Relaxed surfaces of HfZr2N6Sc6 (P-31m)

Miller indices refer to the conventional cell with roughly a = 5.6 Å, c = 7.9 Å. A slab's termination, or an adsorbate's site, needn't be the most stable one. Unless it was free, the lattice is the bulk crystal's, which may come from another functional.

A (0001) slab (2 Hf, 12 N, 12 Sc and 4 Zr atoms), relaxed in r2SCAN+rVV10:
30
Lattice="5.5864 0 0 -2.7932 4.838 0 0 0 27.8732" pbc="T T F"
Sc 1.877 0 7.496
Sc -0.938 1.625 7.496
Sc 1.855 3.213 7.496
N 3.755 0 8.65
N 0.916 1.586 8.65
N -1.877 3.252 8.65
Hf 0 0 9.983
Zr 2.793 1.613 9.985
Zr 0 3.225 9.985
N 1.836 0 11.337
N -0.918 1.59 11.337
N 1.875 3.248 11.337
Sc 3.716 0 12.485
Sc 0.935 1.619 12.485
Sc -1.858 3.219 12.485
Sc 1.87 0 15.388
Sc -0.935 1.619 15.388
Sc 1.858 3.219 15.388
N 3.75 0 16.536
N 0.918 1.59 16.536
N -1.875 3.248 16.536
Hf 0 0 17.89
Zr 2.793 1.613 17.888
Zr 0 3.225 17.888
N 1.832 0 19.224
N -0.916 1.586 19.224
N 1.877 3.252 19.224
Sc 3.71 0 20.377
Sc 0.938 1.625 20.377
Sc -1.855 3.213 20.377

A (2-1-12) slab (5 Hf, 30 N, 30 Sc and 10 Zr atoms), relaxed in r2SCAN+rVV10:
75
Lattice="9.6665 0 0 0 9.6759 0 0 0 24.2918" pbc="T T F"
Sc 9.453 0 7.527
N 8.026 1.582 7.545
Sc 9.445 3.218 7.533
N 8.05 4.838 7.531
Sc 9.445 6.457 7.533
N 8.026 8.094 7.545
N 4.828 1.586 7.572
N 4.803 4.838 7.613
N 4.828 8.09 7.572
Sc 3.39 0 7.661
Hf 6.433 0 7.749
Sc 3.395 3.217 7.652
Zr 6.439 3.227 7.731
Zr 6.439 6.449 7.731
Sc 3.395 6.459 7.652
Sc 7.976 1.627 9.843
N 3.207 3.247 9.83
Sc 7.98 4.838 9.83
N 3.207 6.429 9.83
Sc 7.976 8.049 9.843
N 3.184 0 9.863
N 6.475 0 9.86
Sc 1.717 1.619 9.905
Zr 4.833 1.615 9.906
N 6.442 3.252 9.892
Sc 1.709 4.838 9.914
Hf 4.826 4.838 9.905
N 6.442 6.424 9.892
Sc 1.717 8.057 9.905
Zr 4.833 8.061 9.906
Hf 3.21 0 12.146
Sc 6.329 0 12.056
N 1.594 1.589 12.084
Zr 3.21 3.226 12.146
Sc 6.32 3.217 12.068
N 1.569 4.838 12.119
Zr 3.21 6.45 12.146
Sc 6.32 6.459 12.068
N 1.594 8.087 12.084
Sc 0.09 0 12.236
N 4.825 1.589 12.208
Sc 0.099 3.217 12.224
N 4.851 4.838 12.173
Sc 0.099 6.459 12.224
N 4.825 8.087 12.208
N 3.235 0 14.429
N 9.61 0 14.432
Zr 1.586 1.615 14.385
Sc 4.702 1.619 14.387
Sc 8.11 1.627 14.448
N 9.643 3.252 14.4
Hf 1.593 4.838 14.387
Sc 4.71 4.838 14.378
N 9.643 6.424 14.4
Sc 8.11 8.049 14.448
Zr 1.586 8.061 14.385
Sc 4.702 8.057 14.387
N 3.212 3.247 14.462
Sc 8.106 4.838 14.462
N 3.212 6.429 14.462
Hf 9.653 0 16.543
Sc 3.03 0 16.631
Sc 3.024 3.217 16.64
Zr 9.647 3.227 16.561
Zr 9.647 6.449 16.561
Sc 3.024 6.459 16.64
N 1.591 1.586 16.719
N 8.06 1.582 16.747
N 1.616 4.838 16.679
N 1.591 8.09 16.719
N 8.06 8.094 16.747
Sc 6.633 0 16.765
Sc 6.64 3.218 16.758
N 8.036 4.838 16.76
Sc 6.64 6.457 16.758

A (2-1-11) slab (4 Hf, 24 N, 24 Sc and 8 Zr atoms), relaxed in r2SCAN+rVV10:
60
Lattice="9.6665 0 0 4.8238 8.3769 0 0 0 24.7634" pbc="T T F"
Sc 0.792 0.458 7.527
Sc 8.84 3.24 7.535
Sc 7.219 6.044 7.535
N 8.494 1.151 7.93
N 6.878 3.976 7.904
N 5.236 6.787 7.93
Zr 6.421 1.85 8.556
Zr 4.808 4.641 8.556
Hf 12.86 7.434 8.58
N 4.263 2.465 8.917
N 12.31 5.285 8.878
N 10.723 8.03 8.878
Sc 3.879 0.37 9.249
Sc 2.256 3.177 9.249
Sc 10.308 5.959 9.259
Sc 9.05 1.521 10.135
Sc 7.441 4.301 10.121
Sc 5.834 7.084 10.135
N 6.947 2.181 10.62
N 5.357 4.932 10.62
N 13.416 7.756 10.589
Hf 4.806 2.778 11.097
Zr 12.868 5.572 11.104
Zr 11.25 8.37 11.104
N 4.242 0.613 11.45
N 2.648 3.37 11.45
N 10.683 6.176 11.497
Sc 2.233 1.291 12.011
Sc 10.293 4.082 12.004
Sc 8.674 6.883 12.004
Sc 7.412 2.416 12.759
Sc 5.793 5.218 12.759
Sc 13.852 8.008 12.752
N 7.019 0.309 13.313
N 5.403 3.123 13.267
N 3.771 5.929 13.313
Zr 4.835 0.929 13.659
Zr 3.218 3.727 13.659
Hf 11.28 6.521 13.666
N 10.729 4.367 14.143
N 9.138 7.118 14.143
N 2.669 1.543 14.175
Sc 10.251 2.215 14.629
Sc 8.645 4.998 14.643
Sc 7.035 7.778 14.629
Sc 7.383 0.552 15.514
Sc 5.778 3.34 15.504
Sc 4.163 6.122 15.514
N 11.822 6.835 15.847
N 5.363 1.269 15.885
N 3.776 4.014 15.885
Hf 3.226 1.865 16.183
Zr 11.278 4.658 16.208
Zr 9.664 7.449 16.208
N 10.849 2.512 16.834
N 7.591 8.148 16.834
N 9.207 5.323 16.86
Sc 0.803 0.464 17.237
Sc 8.866 3.255 17.229
Sc 7.246 6.059 17.229

A (10-13) slab (5 Hf, 30 N, 30 Sc and 10 Zr atoms), relaxed in r2SCAN+rVV10:
75
Lattice="5.5864 0 0 2.7932 16.5193 0 0 0 30.1686" pbc="T T F"
Sc 4.956 16.364 7.619
Sc 7.501 14.839 8.288
N 3.85 0.202 8.639
Sc 4.681 13.47 9.031
N 3.806 15.469 9.283
Zr 5.674 0.866 9.713
Sc 7.49 12.032 9.787
N 6.547 14.01 10.049
Hf 5.639 16.076 10.501
Sc 4.693 10.597 10.56
N 3.746 12.55 10.827
N 1.84 1.443 10.939
Zr 2.834 14.669 11.22
Sc 1.86 9.16 11.338
N 4.648 0.267 11.601
N 6.566 11.163 11.578
Sc 3.472 2.271 11.821
Zr 5.615 13.204 11.993
Sc 4.659 7.767 12.097
N 3.715 9.75 12.337
N 4.691 15.303 12.427
Sc 0.885 0.788 12.669
Hf 2.814 11.785 12.747
Sc 1.899 6.303 12.879
N 6.51 8.267 13.134
N 7.483 13.834 13.193
Sc 6.55 15.841 13.42
Zr 5.597 10.365 13.51
Sc 4.64 4.887 13.697
N 3.753 6.878 13.899
N 4.65 12.435 13.925
Sc 3.75 14.412 14.182
Zr 2.797 8.935 14.296
Sc 1.851 3.515 14.46
N 6.505 5.493 14.658
N 1.886 11.025 14.674
Sc 6.534 12.972 14.961
Hf 5.586 7.535 15.084
Sc 4.638 2.097 15.207
N 3.7 4.045 15.495
N 4.668 9.576 15.51
Sc 3.736 11.554 15.708
Zr 2.789 6.134 15.872
Sc 1.836 0.658 15.987
N 0.937 2.635 16.244
N 1.833 8.191 16.27
Sc 6.532 10.182 16.472
Zr 5.576 4.704 16.659
Sc 7.416 15.748 16.749
N 3.69 1.235 16.976
N 4.663 6.802 17.034
Sc 3.687 8.766 17.289
Hf 2.773 3.284 17.422
Sc 4.702 14.281 17.5
N 3.688 16.286 17.742
N 1.872 5.319 17.831
Sc 6.514 7.302 18.071
Zr 5.558 1.866 18.175
Sc 7.701 12.798 18.348
N 4.606 3.906 18.591
N 6.525 14.802 18.567
Sc 3.726 5.909 18.83
Zr 2.752 0.401 18.948
N 3.746 13.626 19.229
N 1.84 2.519 19.341
Sc 0.893 4.472 19.608
Hf 2.74 15.513 19.667
N 4.626 1.06 20.119
Sc 3.683 3.037 20.381
Zr 5.499 14.204 20.456
N 4.574 16.119 20.886
Sc 0.906 1.599 21.138
N 7.323 14.868 21.53
Sc 3.672 0.23 21.88
Sc 3.423 15.225 22.55
